Relaxed structures from a DFT study of S on P's site in free-standing monolayer phosphorene

They can include metastable forms and reference structures, such as a clean host or a free molecule. Learned potentials proposed many of the starting structures, and made any amorphous part.

A slab (P143S, charge +1), relaxed in rev-vdW-DF2:
144
Lattice="19.8523 0 0 0 27.2467 0 0 0 18" pbc="T T F"
P 1.643 2.671 7.948
P 18.21 2.671 7.947
P 0 4.18 7.939
P 0 26.785 7.865
P 4.964 2.641 7.987
P 8.271 2.638 8.001
P 11.581 2.638 8
P 14.889 2.641 7.986
P 3.317 4.141 7.969
P 6.62 4.137 7.983
P 9.926 4.133 7.991
P 13.232 4.137 7.982
P 16.535 4.141 7.968
P 1.657 7.206 7.965
P 4.961 7.187 7.975
P 8.272 7.178 7.979
P 11.58 7.178 7.979
P 14.891 7.187 7.974
P 18.195 7.206 7.965
P 0 8.697 7.953
P 3.317 8.693 7.957
P 6.62 8.675 7.966
P 9.926 8.674 7.968
P 13.232 8.675 7.965
P 16.536 8.693 7.956
P 1.656 11.742 7.963
P 4.967 11.739 7.965
P 8.273 11.735 7.965
P 11.579 11.735 7.964
P 14.886 11.74 7.963
P 18.196 11.742 7.962
P 0 13.235 7.961
P 3.313 13.234 7.962
P 6.621 13.232 7.963
P 9.926 13.23 7.964
P 13.231 13.232 7.962
P 16.54 13.234 7.961
P 1.656 16.286 7.961
P 4.967 16.287 7.963
P 8.274 16.291 7.966
P 11.578 16.291 7.965
P 14.885 16.287 7.962
P 18.196 16.286 7.96
P 0 17.777 7.974
P 3.312 17.779 7.972
P 6.619 17.784 7.971
P 9.926 17.787 7.971
P 13.233 17.784 7.969
P 16.541 17.779 7.97
P 1.657 20.829 7.962
P 4.966 20.838 7.972
P 8.272 20.843 7.976
P 11.58 20.843 7.976
P 14.887 20.839 7.971
P 18.196 20.829 7.962
P 0 22.317 8.002
P 3.306 22.327 7.992
P 6.617 22.337 7.987
P 9.926 22.339 7.986
P 13.236 22.337 7.986
P 16.546 22.327 7.991
P 1.657 25.343 7.984
P 18.196 25.343 7.983
P 4.965 25.37 7.98
P 8.271 25.378 7.992
P 11.581 25.378 7.991
P 14.887 25.37 7.979
P 3.3 26.858 7.958
P 6.614 26.873 7.999
P 9.926 26.875 8.001
P 13.238 26.873 7.998
P 16.553 26.858 7.957
S 0 0.506 10.009
P 3.293 0.378 10.089
P 6.609 0.381 10.134
P 9.926 0.384 10.135
P 13.243 0.381 10.133
P 16.559 0.378 10.088
P 1.686 1.943 10.09
P 4.95 1.882 10.122
P 8.267 1.881 10.135
P 11.586 1.881 10.134
P 14.903 1.882 10.121
P 18.167 1.943 10.089
P 3.299 4.932 10.096
P 6.614 4.919 10.108
P 9.926 4.916 10.115
P 13.239 4.919 10.107
P 16.553 4.932 10.095
P 0 4.95 10.069
P 1.656 6.436 10.092
P 4.962 6.417 10.105
P 8.271 6.412 10.11
P 11.581 6.412 10.11
P 14.891 6.417 10.104
P 18.196 6.436 10.092
P 0 9.473 10.077
P 3.31 9.471 10.082
P 6.617 9.463 10.089
P 9.926 9.461 10.091
P 13.235 9.463 10.088
P 16.542 9.471 10.081
P 1.656 10.965 10.086
P 4.967 10.961 10.089
P 8.273 10.955 10.09
P 11.58 10.955 10.09
P 14.886 10.961 10.088
P 18.196 10.965 10.086
P 0 14.012 10.085
P 3.311 14.012 10.086
P 6.62 14.012 10.088
P 9.926 14.012 10.088
P 13.232 14.012 10.087
P 16.541 14.012 10.085
P 1.655 15.505 10.083
P 4.966 15.505 10.087
P 8.273 15.507 10.089
P 11.579 15.507 10.089
P 14.887 15.505 10.086
P 18.197 15.505 10.082
P 0 18.553 10.099
P 3.312 18.553 10.097
P 6.619 18.559 10.097
P 9.926 18.563 10.098
P 13.233 18.559 10.096
P 16.54 18.553 10.096
P 1.656 20.043 10.085
P 18.196 20.043 10.084
P 4.963 20.051 10.095
P 8.271 20.056 10.099
P 11.581 20.056 10.098
P 14.889 20.051 10.094
P 0 23.071 10.134
P 3.312 23.093 10.121
P 6.615 23.107 10.117
P 9.926 23.105 10.117
P 13.238 23.107 10.116
P 16.541 23.093 10.12
P 1.644 24.569 10.118
P 4.957 24.599 10.111
P 8.271 24.601 10.118
P 11.581 24.601 10.117
P 14.896 24.599 10.109
P 18.208 24.569 10.117

A slab (P143S, net moment 1 μB), relaxed in rev-vdW-DF2:
144
Lattice="19.8523 0 0 0 27.2467 0 0 0 18" pbc="T T F"
P 0 26.647 7.634
P 1.669 25.278 7.947
P 18.184 25.278 7.947
P 1.654 7.19 8.045
P 4.961 7.182 8.045
P 14.891 7.182 8.045
P 18.198 7.19 8.045
P 0 8.684 8.03
P 3.31 8.681 8.028
P 6.62 8.671 8.029
P 9.926 8.666 8.033
P 13.233 8.671 8.029
P 16.542 8.681 8.028
P 1.654 11.735 7.999
P 4.964 11.735 8.001
P 8.272 11.732 8.002
P 11.58 11.732 8.002
P 14.888 11.734 8.001
P 18.198 11.735 7.999
P 0 13.229 7.991
P 3.309 13.228 7.992
P 6.619 13.228 7.993
P 9.926 13.227 7.993
P 13.233 13.228 7.993
P 16.543 13.228 7.992
P 1.655 16.286 7.981
P 4.965 16.287 7.986
P 8.273 16.289 7.989
P 11.579 16.289 7.989
P 14.887 16.287 7.986
P 18.197 16.286 7.981
P 0 17.779 7.981
P 3.31 17.78 7.985
P 6.618 17.783 7.992
P 9.926 17.785 7.993
P 13.234 17.783 7.992
P 16.542 17.78 7.985
P 1.66 20.835 7.982
P 4.963 20.837 8.009
P 8.27 20.844 8.011
P 11.582 20.844 8.011
P 14.889 20.837 8.009
P 18.192 20.835 7.982
P 0 22.32 8.003
P 3.31 22.331 8.009
P 6.613 22.336 8.019
P 9.926 22.337 8.022
P 13.239 22.336 8.019
P 16.542 22.331 8.009
P 4.947 25.404 8.037
P 8.268 25.388 8.047
P 11.584 25.388 8.047
P 14.905 25.403 8.037
P 3.254 26.861 8.021
P 16.599 26.861 8.021
P 1.626 2.638 8.124
P 4.95 2.633 8.093
P 8.267 2.638 8.097
P 11.585 2.639 8.097
P 14.903 2.633 8.092
P 18.227 2.638 8.124
P 3.294 4.12 8.093
P 6.607 4.127 8.088
P 9.926 4.13 8.089
P 13.245 4.127 8.088
P 16.559 4.12 8.093
P 0 4.159 8.089
P 8.271 7.173 8.052
P 11.582 7.173 8.051
P 6.612 26.884 8.069
P 9.926 26.88 8.072
P 13.241 26.884 8.069
P 0 9.482 10.149
P 3.309 9.481 10.146
P 6.617 9.475 10.145
P 9.926 9.473 10.147
P 13.236 9.475 10.145
P 16.543 9.481 10.146
P 1.655 10.974 10.132
P 4.965 10.972 10.131
P 8.272 10.967 10.131
P 11.58 10.967 10.131
P 14.887 10.972 10.131
P 18.197 10.974 10.132
P 0 14.017 10.113
P 3.308 14.017 10.114
P 6.618 14.015 10.114
P 9.926 14.014 10.115
P 13.235 14.015 10.114
P 16.544 14.017 10.114
P 1.654 15.51 10.108
P 4.963 15.509 10.111
P 8.272 15.508 10.113
P 11.58 15.508 10.113
P 14.889 15.509 10.111
P 18.198 15.51 10.108
P 0 18.557 10.109
P 3.306 18.554 10.113
P 6.617 18.552 10.12
P 9.926 18.557 10.12
P 13.235 18.552 10.12
P 16.547 18.554 10.113
P 1.654 20.048 10.109
P 4.962 20.045 10.128
P 8.27 20.048 10.129
P 11.583 20.048 10.129
P 14.89 20.045 10.128
P 18.199 20.048 10.109
P 0 23.075 10.14
P 3.296 23.1 10.141
P 6.606 23.105 10.147
P 13.247 23.105 10.147
P 16.556 23.1 10.141
P 1.628 24.583 10.112
P 18.224 24.583 10.112
P 3.249 0.358 10.175
P 6.607 0.363 10.208
P 9.926 0.375 10.211
P 13.246 0.363 10.207
P 16.604 0.358 10.175
P 4.928 1.839 10.211
P 14.924 1.839 10.211
P 8.262 1.868 10.224
P 11.59 1.868 10.224
P 3.306 4.944 10.209
P 6.61 4.929 10.203
P 9.926 4.926 10.205
P 13.243 4.929 10.203
P 16.546 4.944 10.209
P 0 4.962 10.208
P 1.66 6.446 10.185
P 4.962 6.431 10.18
P 8.269 6.419 10.186
P 11.583 6.419 10.186
P 14.89 6.431 10.18
P 18.192 6.446 10.185
P 9.926 23.097 10.152
P 4.947 24.597 10.151
P 8.268 24.59 10.163
P 11.584 24.59 10.163
P 14.905 24.597 10.151
P 1.689 1.978 10.293
P 18.163 1.978 10.292
S 0 0.611 10.366

A slab (P143S, charge -1), relaxed in rev-vdW-DF2:
144
Lattice="19.8523 0 0 0 27.2467 0 0 0 18" pbc="T T F"
P 0 26.672 7.562
P 0 22.317 7.914
P 3.295 22.335 7.948
P 16.557 22.335 7.948
P 1.643 25.276 7.896
P 18.209 25.276 7.895
P 14.895 7.18 8.05
P 18.202 7.182 8.05
P 0 8.677 8.042
P 3.304 8.675 8.04
P 6.615 8.67 8.042
P 9.926 8.665 8.045
P 13.237 8.67 8.042
P 16.549 8.675 8.04
P 1.651 11.732 8.015
P 4.959 11.733 8.017
P 8.27 11.731 8.019
P 11.582 11.731 8.019
P 14.893 11.733 8.017
P 18.201 11.732 8.014
P 0 13.228 7.995
P 3.304 13.225 8
P 6.615 13.225 8.005
P 9.926 13.223 8.008
P 13.237 13.225 8.005
P 16.548 13.225 7.999
P 1.651 16.285 7.984
P 4.957 16.286 7.989
P 8.27 16.285 7.99
P 11.582 16.285 7.99
P 14.895 16.286 7.989
P 18.201 16.285 7.984
P 0 17.778 7.952
P 3.303 17.779 7.967
P 6.613 17.777 7.98
P 9.926 17.778 7.984
P 13.239 17.777 7.98
P 16.549 17.779 7.966
P 1.654 20.832 7.957
P 4.948 20.84 7.982
P 8.266 20.839 7.98
P 11.586 20.839 7.98
P 14.904 20.84 7.982
P 18.199 20.832 7.957
P 6.606 22.329 7.98
P 9.926 22.328 7.981
P 13.246 22.329 7.979
P 4.935 25.409 7.987
P 8.266 25.388 8
P 11.586 25.388 8
P 14.917 25.409 7.987
P 3.233 26.859 7.973
P 6.606 26.881 8.026
P 9.926 26.88 8.031
P 13.246 26.881 8.026
P 16.62 26.859 7.973
P 1.611 2.615 8.097
P 4.943 2.629 8.076
P 8.265 2.643 8.074
P 11.587 2.643 8.074
P 14.909 2.629 8.076
P 18.241 2.615 8.097
P 0 4.146 8.079
P 3.278 4.103 8.089
P 6.599 4.125 8.08
P 9.926 4.133 8.079
P 13.253 4.125 8.08
P 16.574 4.103 8.089
P 1.651 7.182 8.05
P 4.957 7.18 8.05
P 8.268 7.175 8.059
P 11.584 7.175 8.059
P 3.237 0.335 10.133
P 16.616 0.335 10.133
P 4.96 10.967 10.15
P 8.27 10.962 10.148
P 11.582 10.962 10.148
P 14.893 10.967 10.15
P 0 14.024 10.124
P 3.303 14.024 10.124
P 6.613 14.022 10.125
P 9.926 14.021 10.126
P 13.239 14.022 10.124
P 16.55 14.024 10.124
P 1.651 15.518 10.125
P 4.958 15.515 10.12
P 8.27 15.513 10.117
P 11.583 15.513 10.117
P 14.894 15.515 10.12
P 18.201 15.518 10.125
P 0 18.57 10.089
P 3.297 18.567 10.096
P 6.61 18.564 10.102
P 9.926 18.568 10.104
P 13.242 18.564 10.102
P 16.555 18.567 10.096
P 1.648 20.063 10.108
P 4.955 20.056 10.108
P 8.267 20.056 10.102
P 11.586 20.056 10.102
P 14.898 20.057 10.107
P 18.204 20.063 10.108
P 0 23.085 10.077
P 3.28 23.108 10.088
P 6.598 23.111 10.102
P 9.926 23.099 10.106
P 13.255 23.111 10.101
P 16.572 23.108 10.088
P 1.618 24.596 10.09
P 4.936 24.599 10.099
P 8.266 24.589 10.114
P 11.586 24.589 10.114
P 14.917 24.599 10.099
P 18.234 24.596 10.09
P 6.604 0.349 10.169
P 13.248 0.349 10.169
P 9.926 0.366 10.172
P 4.92 1.814 10.187
P 14.932 1.814 10.187
P 8.259 1.854 10.193
P 11.593 1.854 10.193
P 0 4.942 10.215
P 3.302 4.924 10.212
P 6.607 4.918 10.198
P 9.926 4.917 10.199
P 13.246 4.918 10.198
P 16.55 4.924 10.212
P 1.658 6.427 10.194
P 4.954 6.416 10.182
P 8.267 6.408 10.189
P 11.585 6.408 10.189
P 14.898 6.416 10.181
P 18.194 6.427 10.193
P 0 9.476 10.169
P 3.305 9.475 10.164
P 6.612 9.471 10.16
P 9.926 9.47 10.16
P 13.24 9.471 10.16
P 16.547 9.475 10.163
P 1.653 10.969 10.154
P 18.199 10.969 10.154
P 1.69 1.966 10.279
P 18.163 1.966 10.279
S 0 0.616 10.438
